Relaxed point defects in AgZnGaTe3 (Cm)

Each is one defect in a periodic cell, named by the atoms that it adds and removes. Nearby atoms may have rearranged, and its site needn't be the most stable one. Unless it was free, the lattice is the bulk crystal's, which may come from another functional.

One interstitial In atom (Ag8Ga8InTe24Zn8, charge +3), relaxed in r2SCAN+rVV10:
49
Lattice="2.6803 8.6508 -5.662 2.6803 -8.6508 -5.662 -11.7948 0 -5.6093" pbc="T T T"
Te -5.014 -0.023 -14.436
Ga -5.847 -2.259 -13.065
Te -8.336 2.128 -12.911
Ga -5.661 2.156 -12.892
Te -1.181 -0.014 -12.813
Te -8.413 -2.164 -12.745
Ag -1.808 2.155 -11.289
Ag -9.081 8.539 -11.286
Ag -9.068 -4.318 -11.238
Ag -1.87 -2.132 -11.235
Ag -9.078 0.013 -11.24
Ag -9.083 4.239 -11.235
Te -4.524 -6.494 -10.774
Te -4.561 -2.159 -10.807
Te 2.555 -0.062 -10.845
Te -4.573 6.458 -10.808
Te -4.472 2.155 -10.645
Zn 1.732 2.161 -9.529
Zn -5.08 -4.322 -9.427
Zn 2.065 -2.293 -9.369
Zn -5.137 -0.047 -9.358
Zn -5.144 4.352 -9.344
Te -0.532 -6.507 -8.889
Te -0.519 -2.164 -8.875
Te -0.519 6.461 -8.881
Te -7.688 -4.328 -8.769
Te -7.745 0.028 -8.847
Te -0.689 2.146 -8.794
Te -7.75 4.273 -8.843
Ga -1.315 -4.34 -7.561
Ga -1.327 8.629 -7.565
Ga -8.522 -2.093 -7.414
Ga -1.338 -0.072 -7.412
Ga -8.442 2.147 -7.376
Ga -1.33 4.368 -7.423
Te -3.848 -4.325 -7.142
Te -3.88 -0.048 -7.102
Te -3.869 4.362 -7.098
Ag -4.564 -2.199 -5.576
Ag -4.513 2.159 -5.631
Te -0.11 -4.302 -5.188
Te 0.013 0.005 -5.175
Te 0.011 4.291 -5.178
In 1.941 -6.554 -4.349
Zn -7.759 -0.019 -3.785
Zn -0.67 2.151 -3.83
Zn -0.616 -2.071 -3.722
Te 0.731 2.131 -1.577
Te 0.708 -2.254 -1.498

One interstitial In atom (Ag8Ga8InTe24Zn8, charge +1), relaxed in r2SCAN+rVV10:
49
Lattice="2.6803 8.6508 -5.662 2.6803 -8.6508 -5.662 -11.7948 0 -5.6093" pbc="T T T"
Te -5.007 -0.093 -14.46
Ga 1.35 -0.011 -13.177
Ga -5.795 -2.219 -13.064
Ga -5.84 2.162 -13.035
Te -1.187 0.029 -12.805
Ag -9.065 -4.104 -11.328
Ag -1.849 -2.144 -11.276
Ag -9.056 8.441 -11.343
Ag -9.118 -0.006 -11.156
Ag -1.868 2.169 -11.242
Ag -9.119 4.33 -11.153
Te 2.574 -0.081 -10.868
Te -4.568 -6.489 -10.802
Te -4.548 -2.158 -10.786
Te -4.561 2.165 -10.77
Te -4.551 6.484 -10.778
Zn -5.107 -4.317 -9.418
Zn 2.032 -2.228 -9.437
Zn -5.125 -0.009 -9.392
Zn 1.97 2.155 -9.395
Zn -5.125 4.334 -9.383
Te -0.518 -6.488 -8.864
Te -0.54 -2.165 -8.871
Te -0.537 6.482 -8.878
Te -7.683 -4.232 -8.8
Te -7.713 0.001 -8.828
Te -0.571 2.154 -8.843
Te -7.711 4.313 -8.826
Ga -1.325 -4.326 -7.505
Ga -1.32 -0.023 -7.452
Ga -1.312 4.339 -7.464
Ga -8.473 -2.114 -7.397
Ga -8.456 2.155 -7.445
Te 3.43 -2.034 -7.254
Te -3.862 -4.348 -7.148
Te -3.865 -0.001 -7.13
Te 3.34 2.163 -7.099
Te -3.856 4.326 -7.129
Ag -4.536 -2.181 -5.617
Ag -4.537 2.164 -5.587
Te -0.109 -4.255 -5.194
Te -0.026 -0.004 -5.188
Te -0.029 4.321 -5.192
In 2.088 -6.487 -4.463
Zn -0.642 -2.105 -3.768
Zn -7.787 -0.003 -3.751
Zn -0.641 2.16 -3.85
Te 0.752 -2.296 -1.588
Te 0.755 2.167 -1.635

One interstitial In atom (Ag8Ga8InTe24Zn8, charge -1), relaxed in r2SCAN+rVV10:
49
Lattice="2.6803 8.6508 -5.662 2.6803 -8.6508 -5.662 -11.7948 0 -5.6093" pbc="T T T"
In -6.717 2.139 -15.16
Te -4.923 -0.209 -14.463
Ga 1.38 -0.046 -13.165
Ga -5.732 -2.252 -13.127
Te -8.322 -2.147 -12.89
Te -1.158 0.036 -12.878
Ga -6.497 3.881 -12.089
Ag -1.804 -2.104 -11.304
Ag -1.95 2.149 -11.297
Ag -9.042 8.472 -11.201
Ag -9.105 -0.167 -11.15
Te -4.637 2.014 -10.976
Te 2.625 -0.025 -10.875
Te -4.627 -6.546 -10.821
Te -4.497 -2.191 -10.826
Te -4.448 6.392 -10.82
Zn -5.098 -4.328 -9.463
Zn 2.064 -2.154 -9.455
Zn -5.022 4.107 -9.466
Zn -5.068 0.001 -9.446
Zn 1.95 2.158 -9.399
Te -7.65 -4.031 -8.976
Te -0.52 -2.18 -8.881
Te -0.629 2.139 -8.905
Te -7.699 4.268 -8.89
Te -7.676 0.047 -8.846
Te -0.513 6.416 -8.85
Ga -1.297 -4.374 -7.522
Ga -1.322 -0.031 -7.482
Ga -8.484 2.169 -7.498
Ga -8.436 -2.067 -7.431
Ga -1.337 4.27 -7.45
Te -3.837 -4.386 -7.196
Te -3.865 -0.02 -7.141
Te 3.231 2.024 -7.139
Te -3.886 4.319 -7.136
Ag 2.68 -4.287 -5.802
Ag -4.435 -2.217 -5.626
Ag -4.601 2.149 -5.606
Ag 2.574 4.307 -5.649
Te -0.068 -4.336 -5.219
Te -0.029 -0.044 -5.217
Te -0.095 4.312 -5.156
Zn -0.627 -2.178 -3.834
Zn -7.79 -0.142 -3.823
Zn -0.594 2.108 -3.816
Te -3.186 2.112 -3.248
Te 0.726 -2.2 -1.626
Te 0.744 2.068 -1.597

One interstitial In atom (Ag8Ga8InTe24Zn8, atomic moments summing to 0.7 μB), relaxed in r2SCAN+rVV10:
49
Lattice="2.6803 8.6508 -5.662 2.6803 -8.6508 -5.662 -11.7948 0 -5.6093" pbc="T T T"
In -6.608 2.109 -15.018
Te -4.909 -0.221 -14.489
Ga -5.797 -2.255 -13.132
Te -1.153 0.005 -12.874
Ga -6.462 3.863 -12.102
Ag -1.842 -2.105 -11.275
Ag -1.947 2.15 -11.348
Ag -9.105 -0.16 -11.201
Ag -9.075 8.555 -11.206
Te -4.637 2.034 -10.96
Te 2.617 -0.001 -10.874
Te -4.538 -2.19 -10.844
Te -4.492 6.351 -10.84
Zn -5.062 -4.352 -9.474
Zn 2.069 -2.162 -9.479
Zn -5.079 -0.003 -9.452
Zn 1.863 2.163 -9.455
Zn -5.009 4.091 -9.399
Te -7.639 -4.05 -8.97
Te -0.512 -2.171 -8.883
Te -7.694 0.066 -8.882
Te -0.684 2.14 -8.915
Te -7.691 4.256 -8.86
Te -0.506 6.431 -8.868
Ga -1.285 -4.36 -7.53
Ga -8.459 -2.031 -7.462
Ga -1.326 -0.034 -7.475
Ga -8.485 2.156 -7.47
Ga -1.316 4.289 -7.452
Ga -1.289 8.618 -7.523
Te 3.42 -2.198 -7.267
Te -3.827 -4.365 -7.199
Te -3.875 -0.043 -7.152
Te 3.234 2.02 -7.236
Te -3.86 4.338 -7.104
Ag 2.658 -4.342 -5.729
Ag -4.477 -2.22 -5.617
Ag -4.567 2.136 -5.63
Ag 2.644 4.296 -5.632
Te -0.076 -4.345 -5.208
Te -0.019 -0.017 -5.209
Te -7.272 2.092 -5.16
Te -0.045 4.309 -5.17
Zn -0.607 -2.166 -3.82
Zn -7.748 -0.148 -3.837
Zn -0.609 2.131 -3.805
Te -3.192 2.127 -3.254
Te 0.72 -2.18 -1.587
Te 0.737 2.088 -1.574

One interstitial In atom (Ag16Ga16InTe48Zn16, charge +2, atomic moments summing to 0.7 μB), relaxed in r2SCAN+rVV10:
97
Lattice="5.3606 8.6508 -11.324 -5.3606 8.6508 11.324 11.7948 8.6508 5.6093" pbc="T T T"
Ga 6.029 10.816 -7.334
Te 10.598 12.984 -7.21
Ag 9.899 15.141 -5.667
Te 7.255 10.812 -5.073
Zn 6.612 8.61 -3.761
Zn 6.609 13.013 -3.761
Zn 13.819 15.044 -3.785
Te 11.227 15.123 -3.254
Te 4.009 8.656 -3.231
Te 4.008 12.964 -3.231
Ga 10.462 12.964 -1.852
Ga 3.262 6.488 -1.835
Ga 3.238 10.809 -1.822
Ga 3.261 15.134 -1.837
Ga 10.441 17.258 -1.837
Te 15.148 15.139 -1.566
Te 15.174 19.464 -1.603
Te 7.914 8.643 -1.521
Te 7.912 12.982 -1.523
Te 7.889 17.299 -1.542
Ag 0.035 4.462 -0.06
Ag 0.033 17.159 -0.062
Ag 7.214 6.481 0.01
Ag 7.204 10.814 -0.009
Ag -0.021 12.917 0.05
Ag 14.456 12.969 -0.035
Ag 7.216 15.143 0.009
Ag 14.457 17.292 -0.025
Ag 7.236 19.466 0.004
Ag 14.458 21.638 -0.029
Te 11.736 12.983 0.434
Te 11.737 17.314 0.432
Te 4.497 6.507 0.465
Te 4.493 10.817 0.467
Te 4.499 15.122 0.461
Zn 3.989 4.341 1.845
Zn 3.911 8.666 1.844
Zn 11.108 10.818 1.756
Zn 3.905 12.972 1.843
Zn 11.149 15.144 1.803
Zn 3.987 17.282 1.846
Zn 11.148 19.471 1.823
Te 1.321 8.676 2.442
Te 8.546 10.81 2.399
Te 1.318 12.95 2.444
Te 8.563 15.159 2.403
Te 8.559 19.462 2.415
Te 1.378 4.366 2.503
Te 1.377 17.261 2.504
Ga 7.752 8.625 3.725
Ga 7.744 12.993 3.724
Ga 7.791 17.311 3.813
Ga 7.792 21.61 3.816
Ga 0.548 6.567 3.87
Ga 0.54 10.811 3.852
Ga 0.546 15.059 3.868
Te 12.518 10.811 3.99
Te 5.214 8.639 4.093
Te 5.207 12.987 4.091
Te 12.483 15.238 4.05
Te 5.236 17.295 4.11
Te 12.474 19.458 4.059
Te 12.483 23.685 4.05
Ag 4.509 10.813 5.601
Ag 4.541 15.14 5.655
Ag 11.764 17.349 5.661
Ag 4.598 19.464 5.655
Te 1.825 6.499 6.144
Te 8.957 8.59 6.093
Te 1.81 10.819 6.134
Te 8.955 13.026 6.089
Te 1.827 15.13 6.139
Te 9.05 17.321 6.105
Te 9.061 21.601 6.102
In 11.098 10.81 6.842
Zn 1.246 8.665 7.521
Zn 8.238 10.808 7.487
Zn 1.242 12.975 7.521
Zn 8.456 15.219 7.538
Zn 8.47 19.464 7.511
Te -1.354 8.647 8.091
Te 5.738 10.813 8.081
Te -1.36 12.977 8.088
Te 5.863 15.151 8.07
Te 5.879 19.461 8.086
Ga -2.03 10.811 9.495
Ga 5.078 13.018 9.485
Ga 5.104 17.308 9.475
Te 9.782 19.466 9.748
Te 2.527 12.98 9.779
Te 9.788 15.142 9.757
Ag 9.1 17.313 11.292
Te -0.847 10.812 11.808
Te 6.375 12.971 11.752
Te 6.382 17.3 11.761
Zn 5.792 15.14 13.124
Te 3.204 15.108 13.726
